Relaxed structures from a DFT study of Re on Ga's site in Ga2O3 (C2/m)

They can include metastable forms and reference structures, such as a clean host or a free molecule. Learned potentials proposed many of the starting structures, and made any amorphous part.

A periodic cell (Ga67O102Re, charge +1, net moment 3 μB), relaxed in DD-r2SCAN (26.5% exact exchange):
170
Lattice="-3.3153 -4.5262 -11.2031 -1.3831 -12.0698 5.6015 -10.7797 6.0349 -5.6015" pbc="T T T"
Ga -13.403 1.508 -15.152
O -12.943 -4.528 -13.394
O -12.953 -1.507 -13.393
O -12.94 1.514 -13.392
Ga -10.086 -3.022 -12.852
Ga -10.088 -0.011 -12.853
O -9.102 -4.531 -12.564
O -9.098 -1.515 -12.567
Ga -13.291 -6.033 -12.243
Ga -13.278 -3.019 -12.244
Ga -13.277 0.005 -12.242
O -11.415 -6.038 -11.56
O -5.338 -4.531 -11.558
O -11.413 -3.017 -11.561
O -11.412 0.002 -11.561
O -13.454 -4.526 -10.85
O -13.463 -7.545 -10.846
O -7.376 -6.038 -10.85
O -7.375 -3.021 -10.848
O -13.45 -1.507 -10.849
Ga -11.591 -10.57 -10.172
Ga -11.595 -7.542 -10.172
Ga -5.503 -6.036 -10.167
Ga -11.588 -4.517 -10.174
Ga -5.504 -3.025 -10.161
Ga -11.583 -1.505 -10.163
Ga -11.587 1.509 -10.161
O -9.694 -7.544 -9.818
O -3.611 -6.036 -9.834
O -9.693 -4.515 -9.837
O -9.689 -1.503 -9.842
O -9.687 1.508 -9.846
Ga -8.719 -9.064 -9.593
Ga -8.719 -6.025 -9.595
Ga -8.703 -3.008 -9.562
Ga -8.704 0.001 -9.55
O -11.927 -12.073 -9.012
O -11.938 -9.059 -9.028
O -5.863 -7.544 -9.008
O -11.94 -6.027 -9.028
O -5.858 -4.533 -9.008
O -11.929 -3.014 -9.014
O -5.851 -1.515 -9.012
O -11.927 0.003 -9.012
O -11.914 3.021 -9.013
O -8.247 -12.094 -7.8
O -8.281 -9.087 -7.802
O -8.283 -5.999 -7.802
O -8.249 -2.992 -7.798
O -8.246 0.014 -7.792
Ga -5.392 -13.579 -7.25
Ga -5.39 -10.564 -7.25
Ga -11.523 -9.084 -7.268
Ga -5.333 -7.543 -7.272
Ga -11.525 -6.002 -7.268
Ga -11.479 -3.005 -7.251
Ga -5.394 -4.525 -7.249
Ga -5.399 -1.51 -7.249
Ga -11.476 0.006 -7.248
Ga -11.476 3.02 -7.246
O -4.409 -12.07 -6.963
O -10.489 -10.561 -6.968
O -4.396 -9.061 -6.96
O -10.549 -7.542 -7.014
O -4.396 -6.024 -6.959
O -10.494 -4.524 -6.967
O -4.413 -3.018 -6.962
O -10.488 -1.502 -6.965
O -10.487 1.514 -6.965
O -10.486 4.528 -6.972
Ga -8.588 -13.605 -6.644
Ga -8.598 -10.633 -6.636
Re -8.603 -7.543 -6.595
Ga -8.604 -4.453 -6.635
Ga -2.52 -3.016 -6.637
Ga -8.595 -1.482 -6.64
Ga -8.595 1.515 -6.632
O -6.72 -13.579 -5.957
O -6.728 -10.549 -5.96
O -12.808 -9.052 -5.955
O -6.685 -7.542 -5.972
O -12.81 -6.032 -5.955
O -6.731 -4.538 -5.96
O -6.725 -1.51 -5.957
O -6.723 1.51 -5.954
O -8.758 -12.072 -5.243
O -8.76 -9.065 -5.232
O -8.763 -6.02 -5.232
O -2.673 -4.522 -5.244
O -8.764 -3.013 -5.242
O -2.682 -1.509 -5.242
O -8.762 0.004 -5.243
O -8.759 3.02 -5.243
Ga -6.881 -12.086 -4.557
Ga -12.975 -7.541 -4.562
Ga -6.885 -3.003 -4.56
Ga -6.89 0.004 -4.558
Ga -6.887 3.015 -4.559
Ga -6.844 -9.086 -4.524
Ga -6.847 -6.004 -4.525
O -11.059 -7.54 -4.272
O -4.995 -15.091 -4.234
O -4.99 -12.07 -4.236
O -4.97 -9.057 -4.236
O -4.972 -6.035 -4.236
O -11.074 -4.517 -4.244
O -4.993 -3.022 -4.237
O -11.077 -1.501 -4.236
O -4.996 -0.003 -4.238
O -11.077 1.513 -4.232
Ga -4.009 -13.583 -3.95
Ga -3.992 -4.521 -3.951
Ga -4.011 -1.51 -3.954
Ga -10.09 0.005 -3.95
Ga -10.084 3.019 -3.953
Ga -3.988 -10.572 -3.949
Ga -10.112 -9.055 -3.926
Ga -3.983 -7.546 -3.95
Ga -10.115 -6.022 -3.925
Ga -10.094 -3.007 -3.947
O -7.23 -10.573 -3.405
O -7.215 -7.544 -3.43
O -7.231 -4.515 -3.407
O -7.233 -1.506 -3.411
O -7.233 1.509 -3.408
O -3.55 -13.579 -2.188
O -3.545 -10.567 -2.186
O -9.626 -9.045 -2.184
O -3.546 -7.546 -2.188
O -9.627 -6.033 -2.184
O -3.546 -4.527 -2.189
O -9.634 -3.017 -2.189
O -3.547 -1.514 -2.194
O -3.545 1.496 -2.195
Ga -6.778 -7.543 -1.651
Ga -6.777 -1.509 -1.651
Ga -6.778 -10.565 -1.637
Ga -6.776 -4.521 -1.642
O -5.794 -12.073 -1.363
O -5.791 -9.052 -1.376
O -5.792 -6.034 -1.373
O -11.872 -4.527 -1.365
O -5.79 -3.016 -1.354
Ga -3.905 -12.072 -1.034
Ga -3.894 -9.055 -1.039
Ga -9.979 -7.54 -1.026
Ga -3.892 -6.039 -1.043
Ga -9.98 -4.521 -1.032
Ga -3.891 -3.019 -1.046
Ga -3.891 -0.008 -1.046
O -2.023 -9.051 -0.356
O -8.102 -7.543 -0.36
O -2.023 -6.032 -0.355
O -8.103 -4.525 -0.355
O -2.023 -3.017 -0.353
O -4.066 -10.561 0.357
O -4.063 -7.543 0.353
O -10.147 -6.038 0.357
O -4.063 -4.527 0.353
Ga -2.196 -10.554 1.041
Ga -2.192 -7.54 1.04
Ga -2.188 -4.528 1.036
O -6.376 -9.06 1.359
O -6.379 -6.047 1.362
Ga -5.392 -10.567 1.647
Ga -5.389 -7.556 1.64
O -2.518 -12.069 2.189
O -2.533 -9.049 2.191
O -2.542 -6.03 2.194
Ga -2.08 -12.069 3.956

A periodic cell (Ga67O102Re, charge +3, net moment 1 μB), relaxed in r2SCAN:
170
Lattice="-3.3555 -4.5596 -11.2827 -1.3864 -12.1589 5.6413 -10.8701 6.0794 -5.6413" pbc="T T T"
Ga -13.529 1.516 -15.259
O -13.055 -4.558 -13.478
O -13.075 -1.516 -13.487
O -13.039 1.529 -13.49
Ga -10.17 -3.041 -12.938
Ga -10.17 -0.016 -12.949
O -9.169 -1.523 -12.655
O -9.186 -4.564 -12.638
Ga -13.421 -6.069 -12.321
Ga -13.38 -3.04 -12.326
Ga -13.375 0.009 -12.332
O -11.515 -6.079 -11.618
O -5.392 -4.571 -11.641
O -11.505 -3.039 -11.631
O -11.498 0.008 -11.643
O -7.437 -6.093 -10.961
O -13.59 -7.596 -10.911
O -13.566 -4.565 -10.915
O -7.442 -3.052 -10.931
O -13.558 -1.517 -10.929
Ga -11.714 -7.593 -10.252
Ga -5.548 -6.084 -10.271
Ga -11.687 -10.643 -10.243
Ga -11.685 -4.548 -10.236
Ga -5.57 -3.069 -10.227
Ga -11.673 -1.52 -10.228
Ga -11.684 1.514 -10.226
O -9.792 -7.599 -9.873
O -3.653 -6.086 -9.897
O -9.77 -4.549 -9.87
O -9.765 -1.518 -9.9
O -9.757 1.525 -9.935
Ga -8.803 -9.124 -9.751
Ga -8.804 -6.073 -9.752
Ga -8.763 -3.026 -9.618
Ga -8.787 0 -9.599
O -12.025 -12.149 -9.078
O -12.009 -9.104 -9.07
O -5.953 -7.606 -9.105
O -12.014 -6.09 -9.065
O -5.958 -4.598 -9.072
O -12.032 -3.042 -9.071
O -5.936 -1.555 -9.062
O -12.022 0.001 -9.076
O -12.017 3.039 -9.08
O -8.299 -12.174 -7.85
O -8.405 -9.053 -7.868
O -8.408 -6.141 -7.866
O -8.303 -3.021 -7.836
O -8.298 0.02 -7.838
Ga -5.293 -7.6 -7.421
Ga -5.449 -13.674 -7.302
Ga -5.449 -10.637 -7.314
Ga -11.637 -9.178 -7.307
Ga -11.641 -6.018 -7.302
Ga -5.457 -4.567 -7.309
Ga -11.573 -3.018 -7.299
Ga -5.461 -1.535 -7.29
Ga -11.558 0.009 -7.301
Ga -11.556 3.046 -7.304
O -4.468 -12.148 -7.003
O -10.554 -10.63 -7.028
O -4.441 -9.131 -6.993
O -10.518 -7.597 -6.972
O -4.439 -6.067 -6.998
O -10.565 -4.562 -7.018
O -4.472 -3.057 -7.004
O -10.567 -1.513 -7.007
O -10.562 1.529 -7.021
O -10.562 4.569 -7.033
Ga -8.654 -13.722 -6.697
Re -8.648 -7.597 -6.697
Ga -2.558 -3.04 -6.692
Ga -8.667 -1.475 -6.68
Ga -8.661 1.535 -6.676
Ga -8.683 -10.759 -6.646
Ga -8.696 -4.437 -6.637
O -6.848 -7.593 -6.192
O -6.784 -13.675 -5.991
O -6.82 -10.56 -6.013
O -12.903 -9.104 -5.995
O -12.91 -6.095 -5.993
O -6.826 -4.635 -6.008
O -6.792 -1.53 -5.981
O -6.783 1.527 -5.983
O -8.828 -12.162 -5.266
O -8.864 -9.066 -5.328
O -8.87 -6.127 -5.326
O -2.691 -4.554 -5.292
O -8.842 -3.033 -5.255
O -2.716 -1.527 -5.288
O -8.836 0.012 -5.274
O -8.823 3.054 -5.289
Ga -6.953 -12.219 -4.56
Ga -13.103 -7.596 -4.58
Ga -6.957 -2.987 -4.563
Ga -6.957 0.023 -4.573
Ga -6.934 3.044 -4.588
Ga -6.895 -9.215 -4.507
Ga -6.898 -5.992 -4.511
O -5.055 -15.213 -4.259
O -5.056 -12.157 -4.266
O -5.021 -9.126 -4.29
O -11.161 -7.592 -4.318
O -5.024 -6.086 -4.295
O -11.159 -4.548 -4.287
O -5.056 -3.054 -4.269
O -11.177 -1.503 -4.254
O -5.048 0 -4.268
O -11.168 1.53 -4.251
Ga -4.069 -13.688 -3.976
Ga -4.029 -10.656 -3.977
Ga -4.016 -7.606 -3.99
Ga -4.027 -4.556 -4
Ga -4.064 -1.523 -3.996
Ga -10.171 0.009 -3.968
Ga -10.152 3.041 -3.988
Ga -10.214 -9.109 -3.939
Ga -10.223 -6.069 -3.936
Ga -10.193 -3.018 -3.949
O -7.265 -7.601 -3.523
O -7.332 -10.677 -3.419
O -7.334 -4.527 -3.421
O -7.315 -1.497 -3.417
O -7.302 1.538 -3.421
O -3.582 -13.684 -2.207
O -3.565 -10.654 -2.207
O -9.668 -9.101 -2.208
O -3.572 -7.612 -2.219
O -9.676 -6.071 -2.204
O -3.569 -4.573 -2.231
O -9.705 -3.032 -2.186
O -3.565 -1.527 -2.233
O -3.555 1.505 -2.22
Ga -6.837 -7.602 -1.687
Ga -6.835 -1.513 -1.653
Ga -6.839 -10.655 -1.634
Ga -6.838 -4.546 -1.645
O -5.85 -12.174 -1.38
O -5.845 -9.123 -1.429
O -5.847 -6.078 -1.417
O -11.965 -4.554 -1.38
O -5.838 -3.035 -1.359
Ga -3.926 -9.128 -1.057
Ga -3.92 -6.095 -1.08
Ga -3.909 -3.047 -1.1
Ga -3.916 -0.01 -1.078
Ga -3.947 -12.167 -1.048
Ga -10.048 -7.589 -1.03
Ga -10.066 -4.55 -1.033
O -2.036 -9.125 -0.359
O -8.155 -7.588 -0.37
O -2.035 -6.078 -0.364
O -2.032 -3.044 -0.373
O -8.164 -4.554 -0.339
O -4.096 -10.646 0.345
O -4.093 -7.598 0.337
O -4.086 -4.561 0.315
O -10.218 -6.07 0.363
Ga -2.212 -7.591 1.046
Ga -2.191 -4.57 1.008
Ga -2.219 -10.623 1.055
O -6.411 -9.122 1.362
O -6.412 -6.088 1.388
Ga -5.43 -10.648 1.653
Ga -5.411 -7.615 1.652
O -2.541 -12.151 2.203
O -2.563 -9.108 2.206
O -2.598 -6.055 2.206
Ga -2.086 -12.154 3.981

A periodic cell (Ga67O102Re, charge +2, net moment 2 μB), relaxed in r2SCAN:
170
Lattice="-3.3555 -4.5596 -11.2827 -1.3864 -12.1589 5.6413 -10.8701 6.0794 -5.6413" pbc="T T T"
Ga -13.531 1.516 -15.257
O -13.055 -4.558 -13.485
O -13.064 -1.516 -13.487
O -13.046 1.528 -13.488
Ga -10.177 -3.041 -12.943
Ga -10.174 -0.009 -12.944
O -9.188 -4.564 -12.651
O -9.178 -1.522 -12.655
Ga -13.413 -6.074 -12.331
Ga -13.393 -3.039 -12.331
Ga -13.388 0.007 -12.332
O -11.518 -6.081 -11.634
O -5.394 -4.568 -11.639
O -11.512 -3.037 -11.638
O -11.507 0.008 -11.641
O -13.584 -7.601 -10.92
O -7.445 -6.087 -10.943
O -13.571 -4.56 -10.927
O -7.444 -3.048 -10.931
O -13.564 -1.515 -10.93
Ga -11.705 -7.59 -10.251
Ga -5.557 -6.084 -10.25
Ga -11.689 -10.64 -10.237
Ga -11.689 -4.545 -10.246
Ga -5.564 -3.057 -10.23
Ga -11.682 -1.517 -10.233
Ga -11.691 1.516 -10.225
O -9.788 -7.59 -9.875
O -3.654 -6.084 -9.899
O -9.779 -4.544 -9.895
O -9.775 -1.516 -9.904
O -9.771 1.517 -9.921
Ga -8.803 -9.114 -9.725
Ga -8.795 -6.061 -9.687
Ga -8.776 -3.026 -9.629
Ga -8.789 -0.003 -9.6
O -12.027 -12.151 -9.074
O -12.019 -9.105 -9.071
O -5.943 -7.606 -9.084
O -12.041 -6.075 -9.086
O -5.938 -4.58 -9.073
O -12.042 -3.036 -9.076
O -5.922 -1.539 -9.071
O -12.036 0.001 -9.074
O -12.026 3.04 -9.074
O -8.389 -9.063 -7.853
O -8.364 -6.073 -7.863
O -8.302 -3.016 -7.853
O -8.311 -12.173 -7.845
O -8.302 0.015 -7.839
Ga -5.362 -7.595 -7.357
Ga -5.444 -13.679 -7.303
Ga -5.44 -10.642 -7.31
Ga -11.63 -9.155 -7.301
Ga -11.633 -6.02 -7.323
Ga -5.454 -4.565 -7.305
Ga -11.577 -3.018 -7.304
Ga -5.455 -1.527 -7.297
Ga -11.565 0.01 -7.3
Ga -11.564 3.045 -7.299
O -4.456 -12.156 -7.012
O -10.562 -10.626 -7.022
O -4.446 -9.125 -7.003
O -10.582 -7.579 -7.012
O -4.442 -6.069 -7.003
O -10.577 -4.551 -7.021
O -4.468 -3.05 -7.006
O -10.571 -1.511 -7.013
O -10.567 1.528 -7.018
O -10.567 4.565 -7.026
Ga -8.658 -13.717 -6.695
Re -8.68 -7.619 -6.671
Ga -8.682 -4.476 -6.692
Ga -2.557 -3.04 -6.688
Ga -8.668 -1.49 -6.684
Ga -8.663 1.529 -6.674
Ga -8.683 -10.748 -6.634
O -6.803 -7.618 -6.077
O -6.781 -13.677 -5.996
O -6.803 -10.606 -6.015
O -12.912 -9.111 -5.99
O -12.91 -6.087 -5.998
O -6.811 -4.611 -5.998
O -6.788 -1.529 -5.99
O -6.78 1.524 -5.989
O -8.833 -12.171 -5.265
O -8.846 -9.127 -5.286
O -8.87 -6.138 -5.315
O -2.698 -4.555 -5.287
O -8.84 -3.046 -5.279
O -2.714 -1.524 -5.284
O -8.835 0.006 -5.278
O -8.827 3.049 -5.281
Ga -6.94 -12.194 -4.574
Ga -13.094 -7.598 -4.583
Ga -6.955 -3.014 -4.582
Ga -6.951 0.011 -4.582
Ga -6.937 3.042 -4.588
Ga -6.901 -9.171 -4.547
Ga -6.896 -6.03 -4.539
O -5.046 -15.207 -4.262
O -5.04 -12.159 -4.268
O -5.018 -9.124 -4.277
O -11.159 -7.603 -4.304
O -5.017 -6.086 -4.278
O -11.157 -4.557 -4.282
O -5.05 -3.052 -4.265
O -11.17 -1.513 -4.26
O -5.044 -0.002 -4.268
O -11.165 1.525 -4.256
Ga -4.054 -13.686 -3.976
Ga -4.026 -10.651 -3.977
Ga -4.015 -7.607 -3.981
Ga -4.028 -4.556 -3.987
Ga -10.18 -3.03 -3.966
Ga -4.059 -1.524 -3.988
Ga -10.17 0.004 -3.973
Ga -10.161 3.041 -3.981
Ga -10.204 -9.124 -3.939
Ga -10.214 -6.079 -3.938
O -7.276 -7.594 -3.481
O -7.306 -10.658 -3.431
O -7.325 -4.549 -3.431
O -7.309 -1.513 -3.429
O -7.299 1.529 -3.428
O -3.577 -13.684 -2.204
O -3.565 -10.649 -2.204
O -9.679 -9.108 -2.199
O -3.568 -7.608 -2.209
O -9.684 -6.077 -2.198
O -3.568 -4.567 -2.216
O -9.701 -3.039 -2.198
O -3.569 -1.527 -2.221
O -3.56 1.505 -2.216
Ga -6.833 -7.599 -1.673
Ga -6.838 -4.554 -1.656
Ga -6.832 -1.518 -1.661
Ga -6.835 -10.646 -1.648
O -5.846 -12.167 -1.379
O -5.841 -9.12 -1.404
O -5.842 -6.077 -1.392
O -11.964 -4.559 -1.379
O -5.839 -3.041 -1.363
Ga -3.927 -9.126 -1.05
Ga -3.92 -6.09 -1.066
Ga -3.916 -3.042 -1.077
Ga -3.921 -0.01 -1.065
Ga -3.942 -12.165 -1.046
Ga -10.051 -7.594 -1.027
Ga -10.062 -4.553 -1.036
O -2.037 -9.121 -0.357
O -8.157 -7.59 -0.359
O -2.035 -6.076 -0.358
O -2.035 -3.041 -0.361
O -8.162 -4.557 -0.343
O -4.093 -7.597 0.349
O -4.086 -4.558 0.333
O -4.095 -10.644 0.351
O -10.219 -6.074 0.365
Ga -2.208 -7.594 1.048
Ga -2.192 -4.564 1.03
Ga -2.212 -10.63 1.05
O -6.414 -9.121 1.37
O -6.414 -6.081 1.398
Ga -5.43 -10.646 1.656
Ga -5.417 -7.61 1.658
O -2.54 -12.155 2.204
O -2.559 -9.114 2.206
O -2.586 -6.064 2.209
Ga -2.089 -12.157 3.983

A periodic cell (Ga67O102Re, charge +1, net moment 3 μB), relaxed in r2SCAN:
170
Lattice="-3.3555 -4.5596 -11.2827 -1.3864 -12.1589 5.6413 -10.8701 6.0794 -5.6413" pbc="T T T"
Ga -13.527 1.518 -15.258
O -13.052 -4.561 -13.489
O -13.061 -1.518 -13.487
O -13.049 1.525 -13.487
Ga -10.181 -3.045 -12.946
Ga -10.182 -0.011 -12.947
O -9.189 -4.565 -12.655
O -9.185 -1.526 -12.658
Ga -13.411 -6.078 -12.332
Ga -13.398 -3.041 -12.332
Ga -13.396 0.005 -12.33
O -11.518 -6.083 -11.64
O -5.393 -4.564 -11.637
O -11.516 -3.039 -11.641
O -11.515 0.002 -11.641
O -13.582 -7.6 -10.926
O -7.448 -6.082 -10.929
O -13.573 -4.56 -10.93
O -7.446 -3.044 -10.927
O -13.569 -1.518 -10.928
Ga -11.693 -10.648 -10.243
Ga -11.698 -7.598 -10.243
Ga -5.558 -6.08 -10.238
Ga -11.69 -4.55 -10.245
Ga -5.56 -3.047 -10.232
Ga -11.685 -1.516 -10.235
Ga -11.689 1.52 -10.233
O -9.783 -7.6 -9.886
O -3.652 -6.081 -9.902
O -9.781 -4.549 -9.903
O -9.776 -1.514 -9.909
O -9.774 1.52 -9.915
Ga -8.799 -9.13 -9.66
Ga -8.799 -6.07 -9.661
Ga -8.782 -3.03 -9.627
Ga -8.784 0.001 -9.615
O -12.04 -12.162 -9.077
O -12.051 -9.125 -9.092
O -5.93 -7.6 -9.073
O -12.052 -6.072 -9.092
O -5.924 -4.567 -9.073
O -12.042 -3.036 -9.078
O -5.917 -1.526 -9.076
O -12.04 0.003 -9.076
O -12.027 3.043 -9.077
O -8.311 -12.183 -7.854
O -8.349 -9.152 -7.855
O -8.351 -6.046 -7.856
O -8.313 -3.014 -7.852
O -8.31 0.014 -7.846
Ga -5.443 -13.679 -7.304
Ga -5.442 -10.642 -7.304
Ga -11.62 -9.152 -7.322
Ga -5.387 -7.599 -7.327
Ga -11.622 -6.046 -7.321
Ga -5.445 -4.558 -7.304
Ga -11.577 -3.027 -7.305
Ga -5.45 -1.521 -7.303
Ga -11.574 0.007 -7.302
Ga -11.574 3.043 -7.3
O -10.636 -7.598 -7.066
O -4.452 -12.159 -7.015
O -10.579 -10.64 -7.019
O -4.441 -9.127 -7.011
O -4.44 -6.069 -7.011
O -10.584 -4.556 -7.019
O -4.456 -3.04 -7.013
O -10.578 -1.513 -7.017
O -10.577 1.525 -7.017
O -10.576 4.561 -7.025
Ga -8.663 -13.705 -6.692
Ga -8.674 -10.711 -6.682
Ga -8.679 -4.486 -6.682
Ga -2.548 -3.038 -6.686
Ga -8.671 -1.494 -6.687
Ga -8.67 1.527 -6.681
Re -8.678 -7.599 -6.645
O -6.779 -13.68 -5.997
O -6.787 -10.628 -6
O -12.913 -9.119 -5.995
O -6.748 -7.598 -6.011
O -12.915 -6.077 -5.995
O -6.79 -4.57 -6
O -6.784 -1.52 -5.997
O -6.782 1.521 -5.994
O -8.833 -12.163 -5.282
O -8.834 -9.131 -5.273
O -8.837 -6.065 -5.274
O -2.702 -4.556 -5.284
O -8.839 -3.034 -5.281
O -2.709 -1.52 -5.282
O -8.837 0.005 -5.282
O -8.834 3.042 -5.283
Ga -6.939 -12.175 -4.589
Ga -6.903 -9.151 -4.555
Ga -13.081 -7.597 -4.593
Ga -6.906 -6.049 -4.557
Ga -6.943 -3.025 -4.591
Ga -6.948 0.004 -4.59
Ga -6.946 3.037 -4.591
O -5.039 -15.202 -4.262
O -5.034 -12.159 -4.264
O -5.014 -9.123 -4.264
O -11.151 -7.596 -4.302
O -5.016 -6.08 -4.265
O -11.164 -4.551 -4.273
O -5.037 -3.044 -4.264
O -11.168 -1.513 -4.264
O -5.04 -0.003 -4.265
O -11.167 1.524 -4.26
Ga -4.045 -13.683 -3.976
Ga -4.025 -10.649 -3.975
Ga -10.194 -9.121 -3.952
Ga -4.019 -7.601 -3.976
Ga -10.197 -6.068 -3.952
Ga -4.028 -4.554 -3.977
Ga -10.177 -3.029 -3.972
Ga -4.047 -1.521 -3.98
Ga -10.172 0.005 -3.976
Ga -10.167 3.041 -3.979
O -7.284 -7.599 -3.453
O -7.3 -10.651 -3.429
O -7.301 -4.549 -3.431
O -7.302 -1.518 -3.435
O -7.302 1.52 -3.433
O -3.571 -13.679 -2.203
O -3.566 -10.644 -2.201
O -9.693 -9.112 -2.2
O -3.567 -7.602 -2.203
O -9.695 -6.078 -2.2
O -3.567 -4.561 -2.205
O -9.701 -3.039 -2.203
O -3.568 -1.525 -2.209
O -3.565 1.507 -2.21
Ga -6.832 -10.642 -1.651
Ga -6.832 -7.599 -1.664
Ga -6.83 -4.555 -1.656
Ga -6.832 -1.52 -1.665
O -5.841 -12.162 -1.375
O -5.837 -9.119 -1.388
O -5.838 -6.078 -1.385
O -11.965 -4.56 -1.377
O -5.836 -3.038 -1.366
Ga -3.924 -6.083 -1.052
Ga -3.922 -3.042 -1.056
Ga -3.923 -0.007 -1.054
Ga -3.936 -12.161 -1.043
Ga -3.926 -9.122 -1.047
Ga -10.057 -7.596 -1.035
Ga -10.059 -4.555 -1.041
O -2.038 -9.118 -0.356
O -8.165 -7.598 -0.36
O -2.038 -6.076 -0.355
O -8.165 -4.558 -0.355
O -2.038 -3.039 -0.354
O -4.097 -10.639 0.357
O -4.094 -7.599 0.354
O -10.225 -6.082 0.356
O -4.094 -4.56 0.353
Ga -2.211 -10.632 1.05
Ga -2.207 -7.596 1.049
Ga -2.203 -4.561 1.044
O -6.423 -9.126 1.371
O -6.426 -6.091 1.376
Ga -5.431 -10.645 1.661
Ga -5.428 -7.611 1.655
O -2.544 -12.158 2.204
O -2.558 -9.116 2.206
O -2.569 -6.074 2.209
Ga -2.09 -12.158 3.982
